Relaxed structures from a DFT study of randomly placed Ti vacancies in Ti5Si3 (P63/mcm); 6.2 per 100 lattice sites, or 10% of the Ti sites

They can include metastable forms, forms that only their symmetry keeps from distorting, and reference structures, such as a clean host or a free molecule. Many lattices were held, and may come from another functional. Learned potentials proposed many of the starting structures, and made any amorphous part.

A periodic cell (72 Si and 108 Ti atoms), relaxed in PBEsol with the lattice free:
180
Lattice="11.0582 -6.3985 0.0005 7.3239 12.7134 0.0088 0.0051 0.0075 15.1368" pbc="T T T"
Ti 3.654 2.114 0.02
Ti 14.66 8.441 0.156
Ti 12.876 -0.009 1.237
Ti 8.253 1.559 1.235
Si 5.909 2.506 1.234
Si 13.275 2.493 1.151
Ti 11.921 4.767 1.216
Si 6.57 6.342 1.177
Si 14.003 6.262 1.206
Ti 11.923 7.836 1.233
Ti 4.549 7.881 1.245
Si 5.875 10.179 1.183
Ti 11.949 -4.822 1.265
Si 9.574 -3.865 1.272
Si 5.917 -2.555 1.332
Si 13.27 -2.52 1.285
Ti 8.26 -1.573 1.285
Si 2.888 -0.015 1.283
Ti 5.542 -0.024 1.271
Si 10.244 -0.004 1.29
Si 9.58 3.826 1.316
Ti 4.564 4.803 1.289
Ti 9.197 6.32 1.291
Ti 16.627 6.318 1.259
Si 9.572 8.804 1.284
Ti 8.25 11.088 1.251
Ti 14.74 4.146 2.385
Ti 11.02 -2.149 2.535
Ti 11.088 2.141 2.527
Ti 3.704 2.153 2.538
Ti 7.336 4.271 2.546
Ti 7.318 8.405 2.527
Ti 11.011 10.551 2.541
Ti 13.785 1.525 3.732
Si 8.812 2.527 3.738
Si 15.535 6.277 3.651
Ti 10.145 -4.834 3.778
Si 12.497 -3.879 3.796
Si 8.782 -2.566 3.761
Ti 6.445 -1.597 3.797
Ti 13.814 -1.566 3.783
Ti 1.803 -0.019 3.786
Si 4.461 -0.016 3.786
Ti 9.129 -0.024 3.789
Si 11.79 -0.006 3.778
Ti 6.443 1.581 3.798
Si 12.545 3.885 3.828
Si 5.172 3.976 3.832
Ti 10.156 4.794 3.839
Ti 10.126 7.867 3.818
Si 5.1 8.778 3.796
Si 12.486 8.808 3.761
Si 8.771 10.15 3.81
Ti 6.431 11.092 3.783
Si 8.151 6.317 3.85
Ti 14.678 8.34 4.911
Ti 3.697 2.138 5.026
Ti 14.759 4.28 5.035
Ti 11.012 -2.101 5.06
Ti 10.997 2.137 5.065
Ti 7.295 8.409 5.112
Ti 11.01 10.545 5.068
Ti 7.414 4.223 5.247
Si 13.262 2.5 6.2
Ti 11.939 -4.845 6.293
Si 9.557 -3.886 6.282
Si 5.952 -2.565 6.283
Si 13.262 -2.545 6.29
Ti 8.27 -1.576 6.299
Si 2.907 -0.017 6.284
Ti 5.581 -0.028 6.291
Ti 12.911 -0.025 6.318
Ti 4.534 4.848 6.252
Ti 9.234 6.32 6.334
Ti 16.565 6.307 6.263
Ti 4.538 7.871 6.34
Ti 11.901 7.89 6.339
Si 5.884 10.195 6.343
Ti 8.241 11.121 6.343
Si 10.211 0.082 6.364
Si 5.916 2.524 6.372
Si 9.672 3.836 6.437
Ti 11.981 4.806 6.372
Si 13.959 6.373 6.444
Si 9.525 8.821 6.362
Si 6.616 6.316 6.525
Ti 3.679 2.099 7.539
Ti 11.018 -2.124 7.558
Ti 14.675 4.156 7.58
Ti 11.024 10.569 7.584
Ti 7.398 -4.198 7.704
Ti 11.155 2.125 7.753
Ti 7.252 8.503 7.77
Si 5.219 3.807 8.58
Ti 10.157 -4.834 8.808
Ti 6.482 -1.553 8.795
Ti 1.843 -0.01 8.824
Si 4.487 0 8.84
Si 1.457 2.5 8.786
Ti 2.806 4.799 8.775
Ti 17.46 4.78 8.849
Ti 10.128 4.86 8.836
Si 15.449 6.341 8.845
Si 8.062 6.352 8.819
Ti 9.186 -0.02 8.867
Si 11.875 -0.014 8.851
Ti 6.507 1.517 8.852
Si 8.918 2.546 8.884
Si 16.031 2.457 8.938
Si 12.474 3.94 8.923
Ti 5.376 6.346 8.863
Ti 12.84 6.387 8.877
Ti 10.121 7.902 8.852
Si 12.498 8.867 8.911
Si 8.771 10.189 8.901
Si 8.822 -2.555 8.978
Ti 7.308 4.186 9.927
Ti 11.12 -2.153 10.076
Ti 3.703 -2.129 10.101
Ti 3.728 2.175 10.059
Ti 14.692 4.235 10.158
Si 9.529 3.785 11.224
Si 9.66 -3.925 11.25
Si 5.972 -2.526 11.322
Si 10.176 -0.152 11.338
Si 2.941 0.015 11.346
Ti 0.953 1.578 11.344
Si 5.934 2.491 11.339
Si 6.396 6.2 11.25
Si 13.928 6.363 11.349
Si 9.536 8.845 11.323
Ti 5.597 -0.009 11.359
Ti 12.907 0.024 11.365
Ti 8.211 1.477 11.382
Ti 15.563 1.532 11.411
Si 13.228 2.572 11.406
Si 16.918 3.796 11.352
Si 2.322 3.918 11.374
Ti 11.897 4.813 11.357
Ti 9.182 6.305 11.352
Ti 16.577 6.307 11.393
Ti 11.918 7.926 11.386
Ti 8.232 11.17 11.364
Ti 10.964 2.049 12.415
Ti 7.283 8.368 12.431
Ti 7.441 -4.223 12.495
Ti 11.023 -2.191 12.614
Ti 3.713 -2.139 12.616
Ti 3.713 2.158 12.622
Ti 7.338 4.253 12.594
Ti 14.729 4.272 12.801
Ti 10.134 -4.783 13.834
Si 11.801 -0.003 13.826
Si 8.8 2.471 13.822
Si 12.449 3.786 13.817
Ti 12.802 6.338 13.825
Ti 5.473 6.386 13.843
Si 8.763 10.185 13.816
Ti 6.461 -1.561 13.883
Ti 13.819 -1.555 13.909
Ti 1.82 -0.011 13.877
Si 4.468 0.004 13.872
Ti 9.145 -0.029 13.905
Ti 13.801 1.531 13.867
Ti 6.438 1.59 13.853
Si 1.452 2.506 13.873
Si 5.131 3.877 13.935
Ti 10.106 4.771 13.854
Ti 17.504 4.806 13.862
Si 8.129 6.359 13.891
Ti 10.132 7.916 13.856
Si 12.516 8.833 13.876
Si 5.127 8.9 13.908
Si 8.794 -2.549 13.973
Si 15.453 6.381 13.985
Ti 11.065 -2.124 15.137
Ti 11.014 2.113 15.104
Ti 7.402 4.212 15.128
Ti 7.356 8.484 15.106
Ti 11.023 10.565 15.143

A periodic cell (72 Si and 108 Ti atoms), relaxed in PBEsol with the lattice free:
180
Lattice="-11.0116 6.4127 0.0054 0.0009 -0.0113 -15.2356 -7.3057 -12.7687 -5.0877" pbc="T T T"
Ti -10.961 -10.645 -20.307
Si -8.718 -10.209 -19.158
Si -12.45 -8.901 -19.118
Si -15.395 -6.39 -19.133
Ti -10.101 -7.948 -18.978
Ti -12.753 -6.359 -19.021
Ti -17.401 -4.824 -19.021
Ti -7.317 -8.508 -17.886
Ti -14.662 -4.232 -17.787
Ti -10.982 -2.096 -17.756
Ti -4.563 -4.818 -16.558
Si -9.568 -3.854 -16.565
Si -13.249 2.464 -16.59
Ti -8.235 -11.181 -16.522
Si -5.892 -10.269 -16.532
Si -9.535 -8.882 -16.519
Ti -11.897 -7.969 -16.524
Ti -16.515 -6.371 -16.532
Si -13.875 -6.388 -16.542
Ti -9.187 -6.369 -16.523
Si -6.548 -6.392 -16.505
Ti -11.902 -4.8 -16.503
Si -13.201 -2.5 -16.497
Ti -15.567 -1.567 -16.526
Ti -12.831 -0.008 -16.5
Si -5.847 -2.552 -16.411
Si -10.139 -0.052 -16.436
Ti -3.567 -2.123 -15.406
Ti -7.318 -8.525 -15.256
Ti -14.663 -4.255 -15.255
Ti -7.405 -4.215 -15.225
Ti -11.058 2.157 -15.237
Ti -10.973 -2.154 -15.11
Si -5.095 -3.837 -14.099
Ti -13.779 -1.549 -14.056
Ti -6.417 -11.203 -13.995
Si -12.43 -8.882 -13.993
Si -5.096 -8.908 -13.986
Ti -10.074 -7.971 -14.006
Si -15.452 -6.388 -13.982
Ti -12.808 -6.366 -13.981
Si -8.097 -6.388 -13.982
Ti -5.448 -6.378 -13.989
Ti -10.096 -4.831 -14.016
Ti -9.097 0.036 -13.96
Si -4.437 -0.025 -14.024
Ti -1.783 0.017 -13.957
Ti -13.759 1.597 -14.015
Si -8.783 2.558 -14.028
Ti -10.12 4.854 -13.96
Si -8.772 -10.263 -13.948
Si -12.437 -3.832 -13.891
Si -1.453 -2.517 -13.895
Ti -6.441 -1.575 -13.91
Si -11.765 -0.017 -13.912
Ti -6.436 1.545 -13.937
Si -8.86 -2.516 -13.762
Ti -7.347 4.27 -12.822
Ti -7.309 -8.516 -12.71
Ti -14.674 -4.266 -12.715
Ti -7.3 -4.258 -12.704
Ti -3.698 -2.134 -12.731
Ti -10.997 2.121 -12.707
Ti -3.656 2.116 -12.704
Si -13.158 -2.516 -11.655
Si -9.553 -8.889 -11.479
Ti -11.912 -7.956 -11.461
Ti -9.199 -6.357 -11.468
Si -6.53 -6.4 -11.453
Si -2.23 -3.862 -11.475
Si -9.546 -3.806 -11.48
Ti -15.548 -1.548 -11.466
Ti -12.937 0.024 -11.453
Si -10.255 -0.023 -11.527
Ti -8.273 1.59 -11.477
Si -5.917 2.513 -11.458
Ti -8.239 -11.173 -11.396
Si -5.87 -10.266 -11.442
Ti -16.523 -6.366 -11.436
Si -13.892 -6.38 -11.399
Ti -11.897 -4.816 -11.401
Ti -4.573 -4.792 -11.432
Si -5.882 -2.508 -11.406
Ti -8.197 -1.522 -11.408
Ti -5.523 -0.001 -11.447
Si -2.885 -0.024 -11.423
Si -9.564 3.878 -11.43
Ti -11.916 4.818 -11.38
Ti -11.071 -2.113 -10.308
Ti -11.008 -10.614 -10.16
Ti -7.309 -8.527 -10.165
Ti -7.317 -4.319 -10.157
Ti -14.608 -4.181 -10.176
Ti -11.04 2.08 -10.164
Ti -3.682 2.118 -10.161
Ti -7.341 4.268 -10.182
Ti -3.655 -2.153 -10.133
Si -8.825 -2.545 -9.035
Ti -6.464 -1.565 -8.953
Ti -9.157 -0.011 -8.996
Si -8.785 2.511 -8.954
Si -8.72 -10.276 -8.879
Si -8.167 -6.483 -8.882
Si -15.412 -6.358 -8.9
Ti -12.764 -6.318 -8.866
Ti -5.468 -6.339 -8.875
Ti -17.383 -4.758 -8.872
Ti -10.102 -4.827 -8.873
Ti -2.799 -4.818 -8.876
Si -12.396 -3.825 -8.871
Si -16.033 -2.43 -8.878
Si -11.927 -0.104 -8.938
Si -4.461 -0.027 -8.902
Ti -1.813 -0.024 -8.876
Ti -6.429 1.567 -8.949
Ti -10.096 4.776 -8.888
Si -12.328 -8.793 -8.845
Si -5.126 -3.818 -8.779
Si -12.452 3.862 -8.836
Ti -10.958 -10.58 -7.594
Ti -7.41 -4.292 -7.639
Ti -14.633 -4.202 -7.607
Ti -10.918 -2.056 -7.628
Ti -10.979 2.016 -7.634
Ti -3.734 2.107 -7.601
Ti -7.353 4.253 -7.628
Ti -7.292 -8.511 -7.505
Ti -14.625 -8.445 -7.457
Ti -3.655 -2.087 -7.476
Ti -8.19 -11.247 -6.394
Ti -16.561 -6.312 -6.377
Ti -11.914 -4.762 -6.368
Si -5.911 -2.553 -6.444
Ti -15.524 -1.49 -6.35
Ti -0.882 -1.547 -6.379
Ti -5.477 -0.019 -6.419
Si -9.573 3.901 -6.378
Si -5.872 -10.197 -6.268
Ti -11.819 -7.891 -6.33
Si -13.887 -6.356 -6.266
Ti -9.23 -6.373 -6.335
Si -6.563 -6.389 -6.259
Ti -4.565 -4.784 -6.303
Si -9.578 -3.885 -6.33
Si -13.163 -2.461 -6.292
Si -9.98 0.005 -6.305
Ti -12.83 0.058 -6.324
Si -6.048 2.448 -6.345
Si -9.425 -8.914 -6.16
Si -2.905 -0.004 -6.233
Si -13.189 2.593 -6.242
Ti -14.656 -4.216 -5.077
Ti -7.325 -4.195 -5.063
Ti -10.884 -2.072 -5.063
Ti -10.887 2.111 -5.069
Ti -7.349 4.237 -5.023
Si -1.5 -2.593 -3.951
Si -5.125 -8.883 -3.896
Si -8.078 -6.374 -3.863
Ti -5.44 -6.363 -3.783
Ti -10.081 -4.789 -3.808
Si -12.414 -3.822 -3.842
Si -5.065 -3.834 -3.828
Ti -13.748 -1.561 -3.773
Si -11.767 0.008 -3.821
Si -4.428 -0.001 -3.77
Ti -1.754 -0.008 -3.777
Ti -13.776 1.525 -3.787
Ti -10.111 4.816 -3.846
Si -8.763 -2.53 -3.71
Ti -9.1 0.029 -3.671
Ti -6.343 1.682 -3.678
Si -8.734 2.557 -3.639
Ti -7.275 -4.227 -2.535
Ti -11.025 2.12 -2.546
Si -2.95 0.024 -1.326
Ti -5.607 0.066 -1.265
Si -9.642 3.905 -1.255
Ti -8.214 1.61 -1.213
Si -5.888 2.606 -1.142

A periodic cell (72 Si and 108 Ti atoms), relaxed in PBEsol with the lattice free:
180
Lattice="11.0747 -6.3925 5.0915 7.3183 12.6694 -0.0045 -0.0083 -0.0007 15.2911" pbc="T T T"
Si 2.951 0.004 1.092
Ti 4.568 4.833 1.247
Ti 8.292 11.094 1.237
Ti 0.893 1.534 1.28
Si 2.227 3.847 1.264
Si 6.596 6.391 1.455
Ti 3.656 -2.083 2.53
Ti 3.635 2.046 2.514
Ti 7.457 4.207 2.548
Ti 7.362 8.604 2.712
Si 5.12 3.816 3.701
Ti 6.492 -1.558 3.818
Si 4.522 -0.007 3.821
Ti 6.479 1.561 3.822
Si 1.459 2.347 3.843
Ti 12.801 6.295 3.831
Si 8.08 6.39 3.82
Ti 10.111 7.93 3.802
Si 12.488 8.831 3.831
Si 8.812 -2.503 3.896
Ti 9.198 -0.027 3.852
Si 8.848 2.464 3.875
Ti 10.111 4.802 3.882
Ti 5.421 6.344 3.862
Si 8.812 10.388 3.902
Si 12.474 3.765 3.998
Ti 11.03 -2.212 5.124
Ti 3.699 -2.097 5.112
Ti 3.681 2.095 5.093
Ti 7.323 4.213 5.064
Ti 14.808 4.15 5.068
Ti 11.025 2.025 5.257
Si 13.856 6.267 6.239
Si 5.951 -2.6 6.296
Ti 8.308 -1.638 6.318
Ti 5.576 -0.072 6.29
Ti 8.253 1.453 6.338
Si 5.94 2.413 6.323
Si 6.422 6.229 6.324
Si 9.502 8.801 6.288
Si 5.867 10.126 6.28
Ti 12.941 -0.051 6.376
Ti 0.913 1.533 6.384
Ti 15.642 1.562 6.43
Si 13.261 2.487 6.404
Si 9.538 3.765 6.43
Si 2.31 3.869 6.445
Si 16.975 3.962 6.404
Ti 11.886 4.739 6.405
Ti 9.148 6.287 6.379
Ti 11.866 7.828 6.365
Ti 8.219 11.133 6.401
Si 9.597 -3.878 6.477
Si 10.3 -0.069 6.467
Si 2.956 0.008 6.508
Ti 14.691 8.288 7.511
Ti 7.281 8.39 7.505
Ti 11.014 10.468 7.628
Ti 11.16 -2.192 7.688
Ti 3.741 2.203 7.666
Ti 7.289 4.171 7.653
Ti 14.726 4.263 7.653
Si 8.89 -2.592 8.738
Ti 6.512 -1.571 8.789
Si 4.456 -0.02 8.754
Ti 6.47 1.534 8.84
Si 8.846 2.435 8.783
Si 12.457 3.784 8.827
Ti 13.815 -1.631 8.903
Ti 9.182 -0.077 8.934
Si 11.817 -0.039 8.9
Ti 13.838 1.523 8.933
Ti 10.111 4.781 8.922
Ti 17.479 4.794 8.931
Ti 5.465 6.315 8.878
Si 8.102 6.314 8.936
Ti 12.852 6.294 8.857
Ti 10.107 7.878 8.886
Si 12.497 8.787 8.886
Si 8.762 10.162 8.894
Ti 10.149 -4.837 9.019
Ti 1.823 0.003 8.968
Si 16.197 2.488 9.003
Ti 2.792 4.827 8.954
Si 5.136 3.813 9.079
Si 15.454 6.318 9.067
Ti 11.012 2.089 10.057
Ti 7.433 -4.112 10.183
Ti 3.758 -2.074 10.17
Ti 3.653 2.016 10.193
Ti 7.414 4.122 10.19
Ti 14.665 4.16 10.19
Ti 7.318 8.445 10.155
Ti 11.111 -2.232 10.316
Si 6.569 6.289 11.35
Si 10.263 -0.093 11.444
Ti 12.919 -0.034 11.419
Ti 8.297 1.535 11.449
Si 5.886 2.392 11.44
Ti 11.948 4.767 11.392
Si 13.951 6.352 11.401
Ti 4.54 7.817 11.406
Ti 11.948 7.916 11.44
Si 9.577 8.838 11.45
Ti 8.182 11.068 11.436
Si 9.649 -3.942 11.544
Si 6.019 -2.36 11.475
Si 2.804 -0.027 11.47
Ti 15.544 1.475 11.477
Si 13.21 2.462 11.482
Si 9.609 3.82 11.474
Ti 4.546 4.743 11.504
Ti 16.576 6.247 11.513
Ti 9.206 6.324 11.47
Ti 3.752 -2.066 12.732
Ti 10.98 2.03 12.7
Ti 7.351 4.217 12.728
Ti 14.728 4.186 12.716
Ti 7.324 8.38 12.705
Ti 7.389 -4.187 12.755
Ti 3.657 2.092 12.761
Si 11.796 -0.085 13.883
Ti 1.833 -0.036 13.93
Si 12.466 3.786 13.878
Ti 10.155 -4.816 13.975
Si 12.516 -3.859 13.964
Ti 13.766 1.509 13.995
Si 16.144 2.414 13.997
Si 8.801 2.49 14.033
Si 5.137 3.978 14.01
Ti 17.469 4.698 13.997
Ti 10.143 4.786 13.981
Si 8.167 6.34 14.02
Ti 12.821 6.31 13.971
Si 15.487 6.297 13.998
Ti 10.121 7.895 13.988
Si 5.111 8.717 13.953
Si 12.469 8.806 13.985
Si 8.764 10.143 13.987
Si 8.832 -2.568 14.11
Ti 6.485 -1.553 14.131
Ti 9.153 -0.017 14.089
Ti 6.437 1.594 14.077
Si 4.445 0.014 14.155
Ti 11.074 -2.111 15.171
Ti 11.068 2.053 15.26
Ti 3.681 2.205 15.263
Ti 14.646 4.161 15.258
Ti 7.363 4.273 15.321
Ti 7.265 8.436 15.33
Ti 14.603 8.352 15.331
Ti 11.036 10.491 15.273
Si 9.568 -3.861 16.4
Ti 11.918 -4.864 16.518
Si 13.257 -2.587 16.538
Ti 12.877 -0.097 16.539
Si 13.284 2.352 16.529
Si 16.895 3.747 16.543
Si 9.702 3.846 16.522
Ti 16.551 6.271 16.54
Si 9.54 8.814 16.536
Si 5.921 -2.541 16.647
Ti 5.562 -0.009 16.627
Si 10.253 -0.033 16.615
Ti 8.27 1.562 16.586
Si 5.901 2.522 16.625
Ti 9.211 6.341 16.564
Ti 11.887 7.849 16.562
Ti 8.269 -1.606 16.657
Si 13.868 6.226 16.657
Ti 10.978 -2.236 17.82
Ti 14.629 4.07 17.84
Ti 11.08 2.125 17.875
Ti 7.437 -4.268 17.969
Ti 17.471 4.711 19.049
Si 12.413 -3.945 19.103
Ti 13.791 -1.626 19.095
Si 11.797 -0.07 19.104
Ti 13.794 1.469 19.107
Si 15.42 6.26 19.071
